Relaxed structures: R-3m Sb2Te3(0001) on R-3m RbErO2(10-14)

8 cells of Sb2Te3(0001) on 5 of RbErO2(10-14), with [10-10] along [20-2-1]; the film is strained by +2.2% and +0.0% in the plane and −1.2% along its normal. The learned potential PET-MAD placed the film on the substrate, for up to three pairs of terminations. DFT then relaxed up to 6 Å on each side of the interface, with the rest of the substrate held and the rest of the film rigid, and the same atoms of each slab alone.

The interface (40 Er, 80 O, 40 Rb, 48 Sb and 72 Te atoms), relaxed in r2SCAN+rVV10:
280
Lattice="0 7.5799 0 -17.1238 0 0 0 0 64" pbc="T T F"
Rb -15.404 4.24 7.22
Rb -11.979 4.24 7.22
Rb -8.554 4.24 7.22
Rb -5.13 4.24 7.22
Rb -1.705 4.24 7.22
O -13.703 6.588 7.524
O -10.278 6.588 7.524
O -6.853 6.588 7.524
O -3.428 6.588 7.524
O -0.004 6.588 7.524
Er -15.413 0.403 7.794
Er -11.988 0.403 7.794
Er -8.564 0.403 7.794
Er -5.139 0.403 7.794
Er -1.714 0.403 7.794
O -13.701 1.973 7.903
O -10.277 1.973 7.903
O -6.852 1.973 7.903
O -3.427 1.973 7.903
O -0.002 1.973 7.903
O -15.412 0.576 9.977
O -11.988 0.576 9.977
O -8.563 0.576 9.977
O -5.138 0.576 9.977
O -1.713 0.576 9.977
Er -13.7 2.123 10.185
Er -10.275 2.123 10.185
Er -6.85 2.123 10.185
Er -3.426 2.123 10.185
Er -0.001 2.123 10.185
Rb -17.121 5.798 10.184
Rb -13.696 5.798 10.184
Rb -10.272 5.798 10.184
Rb -6.847 5.798 10.184
Rb -3.422 5.798 10.184
O -15.413 3.577 10.471
O -11.988 3.577 10.471
O -8.563 3.577 10.471
O -5.138 3.577 10.471
O -1.714 3.577 10.471
O -13.699 2.153 12.532
O -10.274 2.153 12.532
O -6.849 2.153 12.532
O -3.425 2.153 12.532
O 0 2.153 12.532
Er -15.411 3.633 12.786
Er -11.987 3.633 12.786
Er -8.562 3.633 12.786
Er -5.137 3.633 12.786
Er -1.712 3.633 12.786
Rb -15.411 7.423 12.786
Rb -11.987 7.423 12.786
Rb -8.562 7.423 12.786
Rb -5.137 7.423 12.786
Rb -1.712 7.423 12.786
O -13.699 5.113 13.04
O -10.274 5.113 13.04
O -6.849 5.113 13.04
O -3.425 5.113 13.04
O 0 5.113 13.04
O -15.411 3.7 15.062
O -11.987 3.7 15.062
O -8.562 3.7 15.062
O -5.137 3.7 15.062
O -1.712 3.7 15.062
Rb -13.699 1.39 15.316
Rb -10.274 1.39 15.316
Rb -6.849 1.39 15.316
Rb -3.425 1.39 15.316
Rb 0 1.39 15.316
Er -13.699 5.18 15.316
Er -10.274 5.18 15.316
Er -6.849 5.18 15.316
Er -3.425 5.18 15.316
Er 0 5.18 15.316
O -15.411 6.66 15.57
O -11.987 6.66 15.57
O -8.562 6.66 15.57
O -5.137 6.66 15.57
O -1.712 6.66 15.57
O -13.699 5.248 17.593
O -10.274 5.248 17.593
O -6.849 5.248 17.593
O -3.425 5.248 17.593
O 0 5.248 17.593
Rb -15.411 2.938 17.846
Rb -11.987 2.938 17.846
Rb -8.562 2.938 17.846
Rb -5.137 2.938 17.846
Rb -1.712 2.938 17.846
Er -15.411 6.728 17.846
Er -11.987 6.728 17.846
Er -8.562 6.728 17.846
Er -5.137 6.728 17.846
Er -1.712 6.728 17.846
O -13.699 0.628 18.1
O -10.274 0.628 18.1
O -6.849 0.628 18.1
O -3.425 0.628 18.1
O 0 0.628 18.1
O -15.411 6.795 20.123
O -11.987 6.795 20.123
O -8.562 6.795 20.123
O -5.137 6.795 20.123
O -1.712 6.795 20.123
Er -13.699 0.695 20.377
Er -10.274 0.695 20.377
Er -6.849 0.695 20.377
Er -3.425 0.695 20.377
Er 0 0.695 20.377
Rb -13.699 4.485 20.377
Rb -10.274 4.485 20.377
Rb -6.849 4.485 20.377
Rb -3.425 4.485 20.377
Rb 0 4.485 20.377
O -15.411 2.175 20.63
O -11.987 2.175 20.63
O -8.562 2.175 20.63
O -5.137 2.175 20.63
O -1.712 2.175 20.63
O -13.696 0.762 22.661
O -10.27 0.772 22.664
O -6.849 0.778 22.664
O -3.428 0.773 22.664
O -0.003 0.763 22.661
Er -15.411 2.192 22.93
Er -11.988 2.202 22.923
Er -8.562 2.217 22.912
Er -5.136 2.218 22.912
Er -1.71 2.204 22.922
Rb -8.565 6.104 22.928
Rb -5.134 6.105 22.928
Rb -15.41 6.093 22.972
Rb -11.993 6.096 22.955
Rb -1.705 6.097 22.951
O -6.849 3.744 23.145
O -17.119 3.719 23.178
O -13.702 3.717 23.18
O -10.279 3.733 23.159
O -3.42 3.735 23.157
O -15.412 2.308 25.18
O -11.971 2.325 25.173
O -1.728 2.329 25.171
O -8.55 2.356 25.159
O -5.146 2.358 25.158
Er -13.695 3.821 25.329
Er -0.003 3.825 25.327
Er -10.269 3.863 25.305
Er -6.849 3.89 25.289
Er -3.429 3.868 25.302
O -15.41 5.201 25.635
O -11.997 5.218 25.607
O -8.568 5.25 25.568
O -1.701 5.222 25.601
O -5.131 5.252 25.566
Rb -6.846 0.14 25.73
Rb -3.453 0.111 25.744
Rb -13.678 0.044 25.839
Rb -10.242 0.106 25.751
Rb -0.022 0.051 25.829
Te -15.454 6.062 28.84
Te -13.319 2.34 28.864
Te -9.04 2.309 28.852
Te -4.748 2.307 28.85
Te -0.466 2.338 28.863
Te -6.895 6.043 28.897
Te -11.188 6.056 28.866
Te -2.599 6.055 28.871
Sb -15.455 3.544 30.549
Sb -9.056 7.323 30.533
Sb -4.735 7.324 30.531
Sb -11.164 3.538 30.569
Sb -6.892 3.533 30.596
Sb -2.622 3.537 30.572
Sb -13.333 7.322 30.557
Sb -0.451 7.322 30.555
Te -15.454 1.082 32.517
Te -11.179 1.08 32.531
Te -6.894 1.077 32.546
Te -2.609 1.08 32.533
Te -13.311 4.874 32.514
Te -9.03 4.856 32.513
Te -4.756 4.855 32.512
Te -0.476 4.872 32.514
Sb -13.315 2.362 34.486
Sb -9.034 2.362 34.486
Sb -4.753 2.362 34.486
Sb -0.472 2.362 34.486
Sb -15.456 6.152 34.486
Sb -11.175 6.152 34.486
Sb -6.894 6.152 34.486
Sb -2.613 6.152 34.486
Te -15.455 3.633 36.164
Te -11.174 3.633 36.164
Te -6.894 3.633 36.164
Te -2.613 3.633 36.164
Te -13.315 7.423 36.164
Te -9.034 7.423 36.164
Te -4.753 7.423 36.164
Te -0.472 7.423 36.164
Te -15.456 1.061 39.157
Te -11.175 1.061 39.157
Te -6.894 1.061 39.157
Te -2.613 1.061 39.157
Te -13.315 4.851 39.157
Te -9.034 4.851 39.157
Te -4.753 4.851 39.157
Te -0.472 4.851 39.157
Sb -13.315 2.332 40.836
Sb -9.034 2.332 40.836
Sb -4.753 2.332 40.836
Sb -0.472 2.332 40.836
Sb -15.456 6.122 40.836
Sb -11.175 6.122 40.836
Sb -6.894 6.122 40.836
Sb -2.613 6.122 40.836
Te -15.456 3.61 42.788
Te -11.175 3.61 42.788
Te -6.894 3.61 42.788
Te -2.613 3.61 42.788
Te -13.315 7.4 42.788
Te -9.034 7.4 42.788
Te -4.753 7.4 42.788
Te -0.472 7.4 42.788
Sb -15.456 1.099 44.743
Sb -11.175 1.099 44.743
Sb -6.894 1.099 44.743
Sb -2.613 1.099 44.743
Sb -13.315 4.889 44.743
Sb -9.034 4.889 44.743
Sb -4.753 4.889 44.743
Sb -0.472 4.889 44.743
Te -13.315 2.369 46.421
Te -9.034 2.369 46.421
Te -4.753 2.369 46.421
Te -0.472 2.369 46.421
Te -15.455 6.159 46.421
Te -11.174 6.159 46.421
Te -6.894 6.159 46.421
Te -2.613 6.159 46.421
Te -15.456 3.588 49.413
Te -11.175 3.588 49.413
Te -6.894 3.588 49.413
Te -2.613 3.588 49.413
Te -13.315 7.378 49.413
Te -9.034 7.378 49.413
Te -4.753 7.378 49.413
Te -0.472 7.378 49.413
Sb -15.456 1.069 51.093
Sb -11.175 1.069 51.093
Sb -6.894 1.069 51.093
Sb -2.613 1.069 51.093
Sb -13.315 4.859 51.093
Sb -9.034 4.859 51.093
Sb -4.753 4.859 51.093
Sb -0.472 4.859 51.093
Te -13.313 2.362 53.039
Te -9.032 2.362 53.039
Te -4.752 2.362 53.039
Te -0.471 2.362 53.039
Te -15.454 6.152 53.039
Te -11.173 6.152 53.039
Te -6.892 6.152 53.039
Te -2.611 6.152 53.039
Sb -15.451 3.65 54.996
Sb -11.171 3.65 54.996
Sb -6.89 3.65 54.996
Sb -2.609 3.65 54.996
Sb -13.311 7.44 54.996
Sb -9.03 7.44 54.996
Sb -4.749 7.44 54.996
Sb -0.468 7.44 54.996
Te -15.45 1.14 56.668
Te -11.169 1.14 56.668
Te -6.888 1.14 56.668
Te -2.607 1.14 56.668
Te -13.31 4.93 56.668
Te -9.029 4.93 56.668
Te -4.748 4.93 56.668
Te -0.467 4.93 56.668

The strained slab of R-3m Sb2Te3(0001) alone (48 Sb and 72 Te atoms), relaxed in r2SCAN+rVV10:
120
Lattice="0 7.5799 0 -17.1238 0 0 0 0 40.96" pbc="T T F"
Te -13.316 2.322 6.601
Te -9.035 2.324 6.604
Te -4.754 2.324 6.605
Te -0.472 2.323 6.602
Te -15.457 6.114 6.603
Te -11.174 6.114 6.602
Te -6.894 6.113 6.602
Te -2.614 6.113 6.604
Sb -15.456 3.604 8.272
Sb -11.177 3.605 8.273
Sb -6.896 3.604 8.274
Sb -2.613 3.604 8.273
Sb -13.316 7.395 8.273
Sb -9.036 7.395 8.274
Sb -4.755 7.396 8.274
Sb -0.474 7.396 8.274
Te -15.458 1.104 10.229
Te -11.177 1.103 10.229
Te -6.896 1.104 10.229
Te -2.615 1.104 10.229
Te -13.318 4.894 10.229
Te -9.037 4.893 10.229
Te -4.755 4.894 10.228
Te -0.475 4.894 10.228
Sb -13.319 2.401 12.177
Sb -9.038 2.401 12.177
Sb -4.757 2.401 12.177
Sb -0.476 2.401 12.177
Sb -15.46 6.191 12.177
Sb -11.178 6.191 12.177
Sb -6.898 6.191 12.177
Sb -2.617 6.191 12.177
Te -15.459 3.672 13.856
Te -11.178 3.672 13.856
Te -6.897 3.672 13.856
Te -2.616 3.672 13.856
Te -13.319 7.461 13.856
Te -9.038 7.461 13.856
Te -4.757 7.461 13.856
Te -0.476 7.461 13.856
Te -15.459 1.1 16.848
Te -11.178 1.1 16.848
Te -6.897 1.1 16.848
Te -2.616 1.1 16.848
Te -13.319 4.89 16.848
Te -9.038 4.89 16.848
Te -4.757 4.89 16.848
Te -0.476 4.89 16.848
Sb -13.319 2.371 18.527
Sb -9.038 2.371 18.527
Sb -4.757 2.371 18.527
Sb -0.476 2.371 18.527
Sb -15.46 6.161 18.527
Sb -11.179 6.161 18.527
Sb -6.898 6.161 18.527
Sb -2.617 6.161 18.527
Te -15.459 3.649 20.48
Te -11.178 3.649 20.48
Te -6.897 3.649 20.48
Te -2.617 3.649 20.48
Te -13.319 7.439 20.48
Te -9.038 7.439 20.48
Te -4.757 7.439 20.48
Te -0.476 7.439 20.48
Sb -15.46 1.138 22.434
Sb -11.178 1.138 22.434
Sb -6.898 1.138 22.434
Sb -2.617 1.138 22.434
Sb -13.319 4.928 22.434
Sb -9.038 4.928 22.434
Sb -4.757 4.928 22.434
Sb -0.476 4.928 22.434
Te -13.319 2.408 24.113
Te -9.038 2.408 24.113
Te -4.757 2.408 24.113
Te -0.476 2.408 24.113
Te -15.459 6.198 24.113
Te -11.178 6.198 24.113
Te -6.897 6.198 24.113
Te -2.616 6.198 24.113
Te -15.459 3.627 27.105
Te -11.178 3.627 27.105
Te -6.897 3.627 27.105
Te -2.616 3.627 27.105
Te -13.319 7.417 27.105
Te -9.038 7.417 27.105
Te -4.757 7.417 27.105
Te -0.476 7.417 27.105
Sb -15.46 1.108 28.784
Sb -11.179 1.108 28.784
Sb -6.898 1.108 28.784
Sb -2.617 1.108 28.784
Sb -13.319 4.897 28.784
Sb -9.038 4.897 28.784
Sb -4.757 4.897 28.784
Sb -0.476 4.897 28.784
Te -13.317 2.401 30.73
Te -9.036 2.401 30.73
Te -4.755 2.401 30.73
Te -0.474 2.401 30.73
Te -15.457 6.19 30.73
Te -11.177 6.19 30.73
Te -6.896 6.19 30.73
Te -2.615 6.19 30.73
Sb -15.455 3.689 32.687
Sb -11.174 3.689 32.687
Sb -6.893 3.689 32.687
Sb -2.612 3.689 32.687
Sb -13.315 7.479 32.687
Sb -9.034 7.479 32.687
Sb -4.753 7.479 32.687
Sb -0.472 7.479 32.687
Te -15.454 1.179 34.359
Te -11.173 1.179 34.359
Te -6.892 1.179 34.359
Te -2.611 1.179 34.359
Te -13.313 4.969 34.359
Te -9.033 4.969 34.359
Te -4.752 4.969 34.359
Te -0.471 4.969 34.359
